Relaxed crystal structures

Y2Ge (Cmcm), relaxed in r2SCAN:
{"group": "Cmcm", "cell": {"a": 4.193, "b": 11.774, "c": 6.463}, "sites": [["Y", "4a", 0, 0, 0], ["Y", "4c", 0, 0.2901, 0.25], ["Ge", "4c", 0, 0.6147, 0.25]]}

Sc2Ge (Cmcm), no spin, relaxed in r2SCAN:
{"group": "Cmcm", "cell": {"a": 4.004, "b": 10.562, "c": 5.965}, "sites": [["Sc", "4a", 0, 0, 0], ["Sc", "4c", 0, 0.2959, 0.25], ["Ge", "4c", 0, 0.6156, 0.25]]}

Y2Sn (Pnma), relaxed in r2SCAN:
{"group": "Pnma", "cell": {"a": 6.849, "b": 4.819, "c": 10.307}, "sites": [["Y", "4c", 0.0701, 0.25, 0.2069], ["Y", "4c", 0.1641, 0.25, 0.5472], ["Sn", "4c", 0.2029, 0.25, 0.868]]}
